Relaxed point defects in In2Al3P5 (Cmc21)

Each is one defect in a periodic cell, named by the atoms that it adds and removes. Nearby atoms may have rearranged, and its site needn't be the most stable one. Unless it was free, the lattice is the bulk crystal's, which may come from another functional.

Si in place of one P atom (Al18In12P29Si, charge +1, atomic moments summing to 1 μB), relaxed in r2SCAN:
60
Lattice="0 6.8806 -6.5333 -9.9868 3.4403 0 0 6.8806 13.0666" pbc="T T T"
P -8.153 9.224 -4.171
P -1.869 5.814 -4.149
P -3.875 9.092 -3.985
Al -0.027 4.583 -3.288
In -6.083 8.037 -3.266
Al -1.9 8.013 -3.261
Al -8.231 11.4 -3.271
P -8.177 4.502 -0.929
P -0.008 4.538 -0.874
P -1.842 7.964 -0.879
P -8.135 11.398 -0.889
P -3.859 4.704 -0.716
P -6.129 8.133 -0.728
In -3.928 2.278 0.009
Al -0.012 2.294 -0.038
In -6.126 5.685 -0.045
Al -1.875 5.761 -0.001
In -3.919 9.143 0.015
Al -8.115 9.187 -0.014
Al -9.984 12.628 -0.013
P -0.037 2.359 2.382
P -1.807 5.82 2.385
P -8.115 9.227 2.377
P -9.962 12.668 2.396
Si -6.12 5.613 2.52
P -3.818 9.075 2.54
P -6.124 12.502 2.547
In -3.852 4.645 3.332
Al -9.969 8.023 3.263
Al -1.841 8.018 3.27
In -6.013 8.098 3.33
Al -8.096 11.446 3.269
In -3.904 11.505 3.281
Al -9.973 14.912 3.252
P -9.981 7.977 5.669
P -1.847 7.96 5.653
P -8.137 11.399 5.652
P -0.012 11.411 5.662
P -3.834 4.695 5.847
P -6.115 8.155 5.838
P -3.861 11.587 5.809
P -6.136 15.027 5.806
Al -1.857 5.763 6.543
Al -8.118 9.195 6.528
Al -0.003 9.176 6.51
In -6.072 12.602 6.536
Al -1.879 12.635 6.524
Al -8.129 16.068 6.499
In -6.058 5.72 6.553
In -3.895 9.169 6.558
P -1.834 5.808 8.926
P -8.134 9.242 8.909
P -0.013 9.232 8.921
P -3.855 9.062 9.084
P -6.136 12.503 9.067
Al -1.872 8.015 9.798
In -6.068 8.05 9.807
Al -8.129 11.452 9.76
In -3.933 11.48 9.812
P -1.863 7.963 12.185

Si in place of one P atom (Al18In12P29Si, charge +3), loosely relaxed in r2SCAN:
60
Lattice="0 6.8806 -6.5333 -9.9868 3.4403 0 0 6.8806 13.0666" pbc="T T T"
P -1.871 5.811 -4.129
P -8.157 9.2 -4.136
P -3.926 9.116 -3.974
Al -0.048 4.535 -3.284
Al -1.955 8.023 -3.272
In -6.086 8.042 -3.212
Al -8.592 11.208 -3.098
P -8.227 4.456 -0.854
P -0.015 4.497 -0.874
P -1.841 7.98 -0.897
P -8.153 11.369 -0.825
P -3.817 4.617 -0.708
P -6.134 8.152 -0.643
In -6.081 5.657 -0.522
Al -1.847 5.773 -0.069
In -3.889 9.225 -0.066
In -3.968 2.187 0.022
Al -0.064 2.271 -0.029
Al -8.168 9.143 0.021
Al -0.016 9.174 0.026
Si -4.016 6.642 1.597
P -1.828 5.864 2.338
P -0.066 2.353 2.387
P -8.219 9.19 2.409
P -9.955 12.667 2.422
P -3.833 8.996 2.507
P -6.158 12.442 2.576
Al -0.046 4.527 3.35
In -4.093 4.64 3.325
Al -1.79 8.044 3.325
Al -8.131 11.417 3.322
Al -0.003 11.455 3.288
In -6.096 8.215 3.38
In -3.941 11.526 3.375
P -0.031 4.517 5.722
P -1.865 7.943 5.681
P -8.157 11.369 5.699
P -0.035 11.377 5.697
P -3.886 4.749 5.808
P -6.154 8.104 5.856
P -3.893 11.542 5.888
P -6.178 14.968 5.855
Al -0.018 9.149 6.545
Al -8.157 16.012 6.535
In -6.082 5.7 6.605
Al -1.884 5.756 6.557
In -3.926 9.116 6.581
Al -8.15 9.177 6.563
In -6.108 12.56 6.618
Al -1.894 12.598 6.552
P -1.873 5.75 8.942
P -8.146 9.205 8.943
P -0.045 9.185 8.953
P -3.898 8.99 9.103
P -6.151 12.483 9.18
Al -1.908 7.963 9.817
Al -8.164 11.406 9.798
In -3.901 11.414 9.769
In -6.107 7.991 9.859
P -1.891 7.916 12.206

Si in place of one P atom (Al18In12P29Si, charge +2, atomic moments summing to 0.5 μB), relaxed in r2SCAN:
60
Lattice="0 6.8806 -6.5333 -9.9868 3.4403 0 0 6.8806 13.0666" pbc="T T T"
P -1.777 5.854 -4.179
P -7.851 9.551 -4.223
P -3.865 9.005 -4.019
Al -1.876 8.025 -3.252
Al -9.947 8.103 -3.275
In -6.031 7.981 -3.189
Al -8.422 11.594 -2.975
P -8.19 4.529 -0.995
P -9.98 8.001 -0.881
P -1.856 7.98 -0.871
P -3.814 4.693 -0.782
P -8.195 11.404 -0.694
P -6.149 8.072 -0.649
Al 0.001 2.304 -0.068
In -6.074 5.584 -0.089
In -3.911 2.281 -0.032
Al -1.883 5.774 -0.023
In -3.942 9.133 0.009
Al -8.126 9.154 0.031
Al -0.066 9.211 0.08
Si -6.365 4.672 2.324
P -0.08 2.422 2.374
P -1.913 5.819 2.375
P -8.208 9.233 2.407
P -3.854 9.057 2.539
P -0.041 9.238 2.463
P -6.138 12.507 2.574
In -3.865 4.514 3.347
Al -0.082 4.615 3.299
Al -1.888 8 3.31
Al -8.129 11.474 3.287
In -3.908 11.521 3.297
Al -9.976 14.934 3.269
In -6.088 8.324 3.378
P -0.028 4.533 5.694
P -1.849 7.962 5.677
P -8.131 11.396 5.662
P -9.967 14.877 5.676
P -3.863 4.689 5.844
P -6.136 8.112 5.844
P -3.845 11.592 5.818
P -6.12 15.035 5.791
Al -8.086 16.125 6.439
Al -8.139 9.19 6.524
In -3.904 9.171 6.54
Al -9.975 12.639 6.497
In -6.063 12.617 6.519
Al -1.851 12.656 6.494
In -6.065 5.696 6.593
Al -1.878 5.769 6.557
P -1.837 5.829 8.935
P -8.134 9.236 8.897
P -9.938 12.75 8.902
P -6.101 12.498 9.049
P -3.845 9.068 9.058
Al -8.106 11.455 9.71
In -6.057 8.065 9.8
Al -1.842 8.062 9.776
In -3.857 11.484 9.761
P -1.844 7.978 12.161

Si in place of one P atom (Al36In24P59Si, charge -1), relaxed in r2SCAN:
120
Lattice="0 0 -13.0666 9.9868 10.3209 0 9.9868 -10.3209 0" pbc="T T T"
In 13.895 -1.17 -13.053
In 16.049 2.273 -13.051
In 6.067 -1.138 -13.043
In 3.908 2.276 -13.018
In 6.044 5.701 -13.043
In 13.897 5.724 -13.047
P 9.958 -7.991 -10.672
P 8.143 -4.54 -10.677
P 11.833 -4.507 -10.683
P 1.811 -1.115 -10.686
P 9.979 -1.093 -10.664
P 18.119 -1.076 -10.682
P 8.139 2.347 -10.687
P 11.83 2.354 -10.68
P 9.972 5.764 -10.664
P 6.15 -1.28 -10.517
P 13.835 -1.263 -10.518
Si 3.83 2.145 -10.51
P 16.101 2.175 -10.517
P 6.123 5.635 -10.513
P 13.833 5.622 -10.514
Al 10.002 -5.752 -9.83
In 13.896 -5.764 -9.797
In 6.063 -5.714 -9.79
In 3.914 -2.252 -9.805
Al 8.115 -2.332 -9.812
Al 11.847 -2.317 -9.815
In 16.055 -2.276 -9.79
Al 1.825 1.091 -9.787
Al 9.973 1.148 -9.823
Al 18.088 1.132 -9.811
In 6.04 1.172 -9.799
In 13.893 1.162 -9.789
Al 8.094 4.552 -9.82
Al 11.851 4.564 -9.808
Al 9.968 8.001 -9.821
P 9.984 -5.788 -7.406
P 8.136 -2.369 -7.417
P 11.823 -2.358 -7.42
P 1.815 1.066 -7.388
P 9.985 1.093 -7.404
P 18.111 1.081 -7.417
P 8.129 4.514 -7.422
P 11.827 4.518 -7.414
P 9.971 7.967 -7.4
P 6.126 -5.619 -7.251
P 3.844 -2.175 -7.264
P 16.111 -2.175 -7.252
P 13.832 1.258 -7.252
P 13.834 -5.596 -7.244
P 6.147 1.25 -7.243
In 3.914 2.277 -6.56
Al 9.972 -8.026 -6.543
Al 8.117 -4.573 -6.538
Al 11.851 -4.566 -6.537
In 6.064 -1.166 -6.526
In 13.893 -1.173 -6.521
Al 1.856 -1.136 -6.535
Al 9.978 -1.146 -6.55
Al 18.093 -1.127 -6.539
Al 8.112 2.307 -6.537
Al 11.849 2.31 -6.538
In 16.046 2.273 -6.52
In 6.061 5.713 -6.524
Al 9.97 5.728 -6.55
In 13.896 5.723 -6.525
P 8.139 2.361 -4.15
P 9.974 -7.977 -4.132
P 8.132 -4.526 -4.144
P 11.821 -4.52 -4.149
P 1.839 -1.091 -4.149
P 9.975 -1.096 -4.131
P 18.119 -1.082 -4.147
P 11.83 2.356 -4.146
P 9.979 5.78 -4.13
P 6.123 -1.273 -3.994
P 13.835 -1.27 -3.986
P 3.845 2.174 -4.017
P 16.11 2.175 -3.984
P 6.133 5.617 -3.992
P 13.835 5.621 -3.987
Al 9.983 -5.74 -3.277
In 13.897 -5.722 -3.271
Al 8.104 -2.316 -3.269
Al 11.847 -2.316 -3.271
Al 1.865 1.124 -3.284
Al 9.979 1.144 -3.279
Al 18.097 1.125 -3.269
In 6.061 1.163 -3.273
In 13.897 1.158 -3.253
Al 8.108 4.563 -3.265
Al 11.853 4.566 -3.272
Al 9.98 8.022 -3.278
In 6.061 -5.717 -3.249
In 3.91 -2.271 -3.241
In 16.052 -2.283 -3.247
P 9.982 -5.785 -0.863
P 8.13 -2.361 -0.879
P 11.825 -2.358 -0.883
P 1.838 1.079 -0.912
P 9.987 1.093 -0.866
P 18.114 1.08 -0.881
P 8.128 4.519 -0.877
P 11.83 4.521 -0.881
P 9.974 7.971 -0.864
P 13.829 -5.618 -0.754
P 6.13 1.269 -0.757
P 6.125 -5.617 -0.715
P 3.85 -2.171 -0.709
P 16.11 -2.185 -0.716
P 13.835 1.26 -0.721
Al 9.99 -8.035 -0.02
Al 8.114 -4.568 0
Al 11.861 -4.57 -0.003
Al 1.856 -1.115 -0.01
Al 9.979 -1.147 -0.013
Al 18.091 -1.128 -0.005
Al 8.104 2.303 -0.008
Al 11.851 2.311 -0.004
Al 9.974 5.731 -0.013

Si in place of one P atom (Al36In24P59Si, atomic moments summing to 0.5 μB), relaxed in r2SCAN:
120
Lattice="0 0 -13.0666 9.9868 10.3209 0 9.9868 -10.3209 0" pbc="T T T"
In 6.073 -1.15 -13.058
In 13.898 -1.168 -13.051
In 3.915 2.216 -13.06
In 16.047 2.273 -13.054
In 6.054 5.691 -13.053
In 13.899 5.722 -13.054
P 9.911 -7.969 -10.678
P 8.124 -4.51 -10.678
P 11.829 -4.535 -10.675
P 1.835 -1.058 -10.684
P 9.992 -1.098 -10.665
P 18.115 -1.082 -10.679
P 8.185 2.363 -10.69
P 11.844 2.365 -10.681
P 9.991 5.791 -10.664
P 13.834 -1.265 -10.516
P 6.136 -1.227 -10.523
Si 3.835 2.16 -10.536
P 16.091 2.184 -10.52
P 6.131 5.611 -10.519
P 13.837 5.644 -10.52
In 6.057 -5.707 -9.786
Al 9.966 -5.733 -9.814
Al 8.109 -2.298 -9.809
Al 11.855 -2.321 -9.799
In 16.046 -2.276 -9.779
In 3.918 -2.24 -9.796
Al 10.007 1.146 -9.815
Al 18.059 1.128 -9.803
Al 1.766 1.155 -9.78
In 6.096 1.235 -9.794
In 13.894 1.166 -9.782
Al 8.122 4.567 -9.807
Al 11.863 4.575 -9.805
Al 9.981 8.031 -9.815
In 13.903 -5.695 -9.716
P 9.978 -5.783 -7.398
P 8.141 -2.359 -7.419
P 11.831 -2.36 -7.41
P 1.82 1.082 -7.393
P 9.994 1.095 -7.401
P 18.111 1.081 -7.415
P 8.142 4.522 -7.416
P 11.836 4.522 -7.415
P 9.979 7.976 -7.401
P 6.128 -5.617 -7.252
P 3.849 -2.172 -7.263
P 13.842 -5.596 -7.205
P 16.114 -2.177 -7.248
P 6.153 1.261 -7.245
P 13.836 1.259 -7.25
Al 9.967 -8.02 -6.54
Al 8.11 -4.564 -6.537
Al 11.841 -4.564 -6.523
In 6.069 -1.168 -6.53
In 13.898 -1.167 -6.512
Al 1.864 -1.132 -6.539
Al 9.984 -1.143 -6.545
Al 18.099 -1.125 -6.536
In 3.922 2.263 -6.535
Al 8.126 2.314 -6.534
Al 11.857 2.315 -6.535
In 16.047 2.277 -6.517
In 6.087 5.719 -6.501
Al 9.987 5.736 -6.547
In 13.901 5.723 -6.521
P 1.841 -1.088 -4.155
P 8.15 2.362 -4.151
P 9.972 -7.976 -4.133
P 8.134 -4.524 -4.146
P 11.822 -4.524 -4.137
P 9.985 -1.098 -4.129
P 18.12 -1.082 -4.146
P 11.833 2.361 -4.146
P 9.983 5.783 -4.13
P 6.129 -1.274 -4
P 13.837 -1.265 -3.98
P 3.851 2.169 -4.003
P 16.113 2.178 -3.986
P 6.133 5.618 -3.973
P 13.838 5.622 -3.987
In 6.063 -5.715 -3.251
Al 9.977 -5.74 -3.274
In 13.897 -5.726 -3.26
In 3.912 -2.269 -3.25
Al 8.112 -2.315 -3.272
Al 11.854 -2.317 -3.265
Al 1.858 1.122 -3.293
Al 9.989 1.143 -3.28
Al 18.094 1.125 -3.27
In 6.079 1.158 -3.285
In 13.899 1.166 -3.255
Al 8.116 4.564 -3.265
Al 11.857 4.569 -3.271
Al 9.982 8.024 -3.282
In 16.052 -2.275 -3.243
P 9.977 -5.785 -0.859
P 8.138 -2.362 -0.882
P 11.835 -2.371 -0.875
P 1.825 1.075 -0.919
P 9.996 1.089 -0.867
P 18.109 1.072 -0.881
P 8.139 4.519 -0.876
P 11.833 4.52 -0.881
P 9.981 7.973 -0.866
P 6.149 1.26 -0.766
P 6.125 -5.619 -0.717
P 13.836 -5.645 -0.729
P 3.852 -2.171 -0.717
P 16.109 -2.193 -0.709
P 13.837 1.258 -0.722
Al 9.976 -8.033 -0.028
Al 8.108 -4.566 -0.002
Al 11.862 -4.586 -0.002
Al 9.987 -1.151 -0.014
Al 1.862 -1.117 -0.014
Al 18.094 -1.136 -0.004
Al 8.119 2.303 -0.013
Al 11.857 2.312 -0.004
Al 9.984 5.734 -0.014
